Relaxed structures from a DFT study of AlH(dmap) adsorbed on Cu(111)

They can include metastable forms and reference structures, such as a clean host or a free molecule. Learned potentials proposed many of the starting structures, and made any amorphous part.

A slab (AlC5Cu64H13NO), relaxed in rev-vdW-DF2 with the first 32 atoms held:
85
Lattice="10.2041 0 0 -5.102 8.837 0 0 0 25" pbc="T T F"
Cu 1.276 0.736 6
Cu 3.826 0.736 6
Cu 6.378 0.736 6
Cu 8.929 0.736 6
Cu 0 2.946 6
Cu 2.551 2.946 6
Cu 5.102 2.946 6
Cu 7.653 2.946 6
Cu -1.276 5.155 6
Cu 1.275 5.155 6
Cu 3.826 5.155 6
Cu 6.378 5.155 6
Cu -2.551 7.364 6
Cu 0 7.364 6
Cu 2.551 7.364 6
Cu 5.102 7.364 6
Cu 0 0 8.083
Cu 2.551 0 8.083
Cu 5.102 0 8.083
Cu 7.653 0 8.083
Cu -1.276 2.209 8.083
Cu 1.275 2.209 8.083
Cu 3.826 2.209 8.083
Cu 6.378 2.209 8.083
Cu -2.551 4.418 8.083
Cu 0 4.418 8.083
Cu 2.551 4.418 8.083
Cu 5.102 4.418 8.083
Cu -3.827 6.628 8.083
Cu -1.276 6.628 8.083
Cu 1.276 6.628 8.083
Cu 3.826 6.628 8.083
Cu -0.036 1.492 10.146
Cu 2.515 1.488 10.146
Cu 7.618 1.49 10.147
Cu -1.316 3.702 10.143
Cu 1.239 3.698 10.139
Cu -2.591 5.905 10.119
Cu 2.516 5.911 10.15
Cu -3.86 8.118 10.141
Cu 3.791 8.122 10.149
Cu 5.07 1.492 10.158
Cu 3.792 3.699 10.152
Cu 6.345 3.706 10.162
Cu -0.038 5.93 10.166
Cu 5.074 5.91 10.16
Cu -1.293 8.114 10.169
Cu 1.228 8.116 10.173
Cu 1.23 0.758 12.21
Cu 3.77 0.78 12.209
Cu 6.345 0.786 12.215
Cu 8.89 0.765 12.217
Cu -0.048 2.968 12.2
Cu 2.505 2.968 12.212
Cu 5.057 2.976 12.227
Cu 7.607 2.963 12.219
Cu -1.355 5.161 12.2
Cu 1.238 5.157 12.184
Cu 3.788 5.174 12.217
Cu 6.332 5.177 12.245
Cu -2.621 7.373 12.182
Cu 2.535 7.386 12.207
Cu 5.055 7.39 12.219
Cu -0.002 7.414 12.327
H 0.175 7.565 13.948
Al -1.306 6.577 14.221
H 1.068 4.368 14.702
H -1.131 3.482 14.928
H 1.518 5.91 15.483
O -2.325 7.283 15.46
C 0.919 4.996 15.594
N -0.513 5.35 15.71
C -1.319 4.105 15.813
H -2.389 4.348 15.844
H 1.248 4.437 16.487
H -1.037 3.55 16.725
C -2.12 6.885 16.796
C -0.737 6.227 16.895
H 0.034 7.015 16.86
H -2.898 6.145 17.084
H 3.624 0.002 17.464
H -3.224 8.531 17.64
C -2.228 8.079 17.735
H -0.606 5.645 17.826
H -2.075 7.78 18.784

A slab (AlC5Cu64H13NO), relaxed in rev-vdW-DF2 with the first 32 atoms held:
85
Lattice="10.2041 0 0 -5.102 8.837 0 0 0 25" pbc="T T F"
Cu 1.276 0.736 6
Cu 3.826 0.736 6
Cu 6.378 0.736 6
Cu 8.929 0.736 6
Cu 0 2.946 6
Cu 2.551 2.946 6
Cu 5.102 2.946 6
Cu 7.653 2.946 6
Cu -1.276 5.155 6
Cu 1.275 5.155 6
Cu 3.826 5.155 6
Cu 6.378 5.155 6
Cu -2.551 7.364 6
Cu 0 7.364 6
Cu 2.551 7.364 6
Cu 5.102 7.364 6
Cu 0 0 8.083
Cu 2.551 0 8.083
Cu 5.102 0 8.083
Cu 7.653 0 8.083
Cu -1.276 2.209 8.083
Cu 1.275 2.209 8.083
Cu 3.826 2.209 8.083
Cu 6.378 2.209 8.083
Cu -2.551 4.418 8.083
Cu 0 4.418 8.083
Cu 2.551 4.418 8.083
Cu 5.102 4.418 8.083
Cu -3.827 6.628 8.083
Cu -1.276 6.628 8.083
Cu 1.276 6.628 8.083
Cu 3.826 6.628 8.083
Cu 5.07 1.493 10.148
Cu 7.617 1.492 10.149
Cu -0.036 5.914 10.148
Cu 2.517 5.914 10.137
Cu -3.861 8.129 10.119
Cu -1.309 8.126 10.146
Cu 1.239 8.121 10.146
Cu 3.799 8.118 10.138
Cu -0.031 1.489 10.158
Cu 2.513 1.487 10.164
Cu -1.31 3.703 10.155
Cu 1.243 3.703 10.152
Cu 3.793 3.698 10.151
Cu 6.341 3.715 10.174
Cu -2.601 5.9 10.168
Cu 5.085 5.904 10.168
Cu 1.228 0.764 12.246
Cu 3.786 0.766 12.222
Cu 6.335 0.753 12.216
Cu 8.883 0.762 12.217
Cu 5.041 2.949 12.209
Cu 7.626 2.945 12.21
Cu -0.035 2.968 12.223
Cu 2.501 2.969 12.224
Cu -1.296 5.184 12.208
Cu 1.233 5.182 12.213
Cu 3.759 5.181 12.184
Cu -2.598 7.424 12.173
Cu -0.042 7.392 12.213
Cu 2.511 7.392 12.199
Cu 5.059 7.424 12.21
Cu 6.339 5.13 12.327
H 6.351 4.896 13.945
Al 6.297 6.679 14.221
H 3.166 5.827 14.713
H 3.58 8.159 14.973
H 4.244 4.618 15.462
O -2.766 7.168 15.457
C 3.786 5.607 15.595
N 4.845 6.634 15.718
C 4.216 7.974 15.85
H 4.989 8.753 15.886
H 3.147 5.607 16.494
H 5.982 5.271 16.832
C -3.2 7.172 16.797
H 3.606 8.014 16.768
C 5.718 6.34 16.891
H -3.417 8.216 17.111
H -1.873 5.582 17.418
H -1.21 7.222 17.625
C -2.12 6.613 17.714
H 5.162 6.516 17.83
H -2.444 6.617 18.767

A slab (AlC5Cu64H13NO), relaxed in rev-vdW-DF2 with the first 32 atoms held:
85
Lattice="10.2041 0 0 -5.102 8.837 0 0 0 25" pbc="T T F"
Cu 1.276 0.736 6
Cu 3.826 0.736 6
Cu 6.378 0.736 6
Cu 8.929 0.736 6
Cu 0 2.946 6
Cu 2.551 2.946 6
Cu 5.102 2.946 6
Cu 7.653 2.946 6
Cu -1.276 5.155 6
Cu 1.275 5.155 6
Cu 3.826 5.155 6
Cu 6.378 5.155 6
Cu -2.551 7.364 6
Cu 0 7.364 6
Cu 2.551 7.364 6
Cu 5.102 7.364 6
Cu 0 0 8.083
Cu 2.551 0 8.083
Cu 5.102 0 8.083
Cu 7.653 0 8.083
Cu -1.276 2.209 8.083
Cu 1.275 2.209 8.083
Cu 3.826 2.209 8.083
Cu 6.378 2.209 8.083
Cu -2.551 4.418 8.083
Cu 0 4.418 8.083
Cu 2.551 4.418 8.083
Cu 5.102 4.418 8.083
Cu -3.827 6.628 8.083
Cu -1.276 6.628 8.083
Cu 1.276 6.628 8.083
Cu 3.826 6.628 8.083
Cu 2.511 1.49 10.136
Cu 7.618 1.493 10.15
Cu -1.312 3.7 10.145
Cu 1.238 3.703 10.147
Cu 6.341 3.701 10.148
Cu -2.59 5.918 10.143
Cu 5.068 5.914 10.148
Cu -3.86 8.125 10.131
Cu 3.789 8.124 10.149
Cu -0.031 1.49 10.156
Cu 5.064 1.49 10.154
Cu 3.792 3.699 10.152
Cu -0.035 5.93 10.176
Cu 2.516 5.912 10.153
Cu -1.29 8.108 10.153
Cu 1.227 8.117 10.178
Cu 1.23 0.758 12.241
Cu 3.759 0.774 12.189
Cu 6.341 0.788 12.21
Cu 8.888 0.765 12.218
Cu -0.044 2.968 12.212
Cu 2.507 2.969 12.213
Cu 5.055 2.974 12.223
Cu 7.606 2.974 12.217
Cu -1.339 5.17 12.185
Cu 1.248 5.155 12.204
Cu 3.793 5.173 12.223
Cu 6.326 5.178 12.207
Cu -2.63 7.398 12.201
Cu 2.539 7.386 12.211
Cu 5.057 7.388 12.21
Cu 0.004 7.373 12.335
H 0.235 7.34 13.957
Al -1.416 8.012 14.228
H -1.842 4.796 14.697
H 6.362 6.068 14.927
O 3.676 0.41 15.471
H -0.328 5.321 15.485
C -1.42 5.278 15.592
N -1.964 6.649 15.712
C -3.445 6.58 15.814
H -3.871 7.591 15.848
H -1.687 4.682 16.482
H 6.471 6.024 16.724
C 3.456 0.009 16.803
H -0.294 7.165 16.869
C -1.383 7.337 16.901
H 2.399 0.213 17.08
H 5.412 0.615 17.495
H 4.148 1.859 17.663
C 4.356 0.785 17.755
H -1.785 6.892 17.83
H 4.191 0.483 18.801

A slab (AlC5Cu64H13NO), relaxed in rev-vdW-DF2 with the first 32 atoms held:
85
Lattice="10.2041 0 0 -5.102 8.837 0 0 0 25" pbc="T T F"
Cu 1.276 0.736 6
Cu 3.826 0.736 6
Cu 6.378 0.736 6
Cu 8.929 0.736 6
Cu 0 2.946 6
Cu 2.551 2.946 6
Cu 5.102 2.946 6
Cu 7.653 2.946 6
Cu -1.276 5.155 6
Cu 1.275 5.155 6
Cu 3.826 5.155 6
Cu 6.378 5.155 6
Cu -2.551 7.364 6
Cu 0 7.364 6
Cu 2.551 7.364 6
Cu 5.102 7.364 6
Cu 0 0 8.083
Cu 2.551 0 8.083
Cu 5.102 0 8.083
Cu 7.653 0 8.083
Cu -1.276 2.209 8.083
Cu 1.275 2.209 8.083
Cu 3.826 2.209 8.083
Cu 6.378 2.209 8.083
Cu -2.551 4.418 8.083
Cu 0 4.418 8.083
Cu 2.551 4.418 8.083
Cu 5.102 4.418 8.083
Cu -3.827 6.628 8.083
Cu -1.276 6.628 8.083
Cu 1.276 6.628 8.083
Cu 3.826 6.628 8.083
Cu 5.077 1.487 10.145
Cu 7.617 1.518 10.149
Cu 1.24 3.704 10.147
Cu 3.791 3.702 10.143
Cu -0.035 5.906 10.149
Cu 5.066 5.907 10.146
Cu 1.242 8.113 10.139
Cu 3.786 8.113 10.136
Cu -0.039 1.491 10.152
Cu 2.516 1.493 10.151
Cu -1.319 3.698 10.175
Cu 6.359 3.697 10.172
Cu -2.581 5.911 10.156
Cu 2.513 5.918 10.155
Cu -3.862 8.12 10.154
Cu -1.305 8.12 10.153
Cu 6.334 0.724 12.206
Cu 8.884 0.736 12.184
Cu 1.233 0.759 12.219
Cu 3.784 0.758 12.205
Cu -0.017 2.966 12.209
Cu 2.508 2.969 12.214
Cu 5.037 2.962 12.186
Cu -1.307 5.208 12.217
Cu 1.234 5.181 12.22
Cu 3.778 5.181 12.21
Cu 6.322 5.209 12.207
Cu -2.594 7.399 12.223
Cu -0.045 7.384 12.215
Cu 2.505 7.384 12.241
Cu 5.057 7.388 12.216
Cu 7.613 3.023 12.317
H 7.659 3.276 13.933
Al 7.531 1.499 14.22
H 4.438 2.484 14.699
H 4.754 0.137 14.946
O 8.646 0.965 15.462
H 5.56 3.644 15.465
C 5.061 2.673 15.587
N 6.075 1.603 15.711
C 5.39 0.289 15.83
H 1.027 8.315 15.869
H 4.415 2.693 16.482
H 4.769 0.271 16.742
C 8.205 0.97 16.8
H 7.259 2.911 16.842
C 6.952 1.853 16.892
H 2.843 8.771 17.107
H -0.611 2.501 17.436
H -0.019 0.833 17.638
C 9.302 1.48 17.726
H 6.384 1.692 17.826
H 8.972 1.484 18.776

A slab (AlC5Cu64H13NO), relaxed in rev-vdW-DF2 with the first 32 atoms held:
85
Lattice="10.2041 0 0 -5.102 8.837 0 0 0 25" pbc="T T F"
Cu 1.276 0.736 6
Cu 3.826 0.736 6
Cu 6.378 0.736 6
Cu 8.929 0.736 6
Cu 0 2.946 6
Cu 2.551 2.946 6
Cu 5.102 2.946 6
Cu 7.653 2.946 6
Cu -1.276 5.155 6
Cu 1.275 5.155 6
Cu 3.826 5.155 6
Cu 6.378 5.155 6
Cu -2.551 7.364 6
Cu 0 7.364 6
Cu 2.551 7.364 6
Cu 5.102 7.364 6
Cu 0 0 8.083
Cu 2.551 0 8.083
Cu 5.102 0 8.083
Cu 7.653 0 8.083
Cu -1.276 2.209 8.083
Cu 1.275 2.209 8.083
Cu 3.826 2.209 8.083
Cu 6.378 2.209 8.083
Cu -2.551 4.418 8.083
Cu 0 4.418 8.083
Cu 2.551 4.418 8.083
Cu 5.102 4.418 8.083
Cu -3.827 6.628 8.083
Cu -1.276 6.628 8.083
Cu 1.276 6.628 8.083
Cu 3.826 6.628 8.083
Cu -0.036 1.491 10.146
Cu 2.515 1.488 10.146
Cu 7.618 1.488 10.147
Cu -1.316 3.7 10.141
Cu 1.238 3.698 10.139
Cu -2.59 5.905 10.121
Cu 2.516 5.911 10.149
Cu -3.859 8.117 10.143
Cu 3.792 8.121 10.148
Cu 5.071 1.492 10.158
Cu 3.792 3.698 10.152
Cu 6.346 3.705 10.163
Cu -0.038 5.931 10.164
Cu 5.074 5.909 10.16
Cu -1.293 8.114 10.169
Cu 1.228 8.116 10.173
Cu 1.231 0.757 12.21
Cu 3.771 0.782 12.209
Cu 6.346 0.785 12.216
Cu 8.891 0.763 12.217
Cu -0.046 2.965 12.2
Cu 2.505 2.968 12.212
Cu 5.057 2.976 12.227
Cu 7.607 2.961 12.219
Cu -1.351 5.154 12.195
Cu 1.236 5.158 12.185
Cu 3.788 5.174 12.216
Cu 6.333 5.175 12.244
Cu -2.617 7.371 12.188
Cu 2.535 7.385 12.205
Cu 5.057 7.388 12.219
Cu -0.005 7.417 12.326
H 0.154 7.598 13.945
Al -1.263 6.521 14.223
H 1.279 4.504 14.693
H -0.841 3.442 14.916
H 1.604 6.073 15.482
O -2.33 7.143 15.466
C 1.08 5.114 15.588
N -0.376 5.351 15.706
C -1.077 4.044 15.805
H -2.164 4.198 15.838
H 1.454 4.579 16.478
H -0.75 3.51 16.713
C -2.099 6.749 16.799
C -0.669 6.201 16.897
H 0.037 7.048 16.866
H -2.817 5.946 17.076
H -1.615 8.739 17.491
C -2.303 7.92 17.75
H -3.331 8.294 17.655
H -0.493 5.627 17.825
H -2.131 7.623 18.796
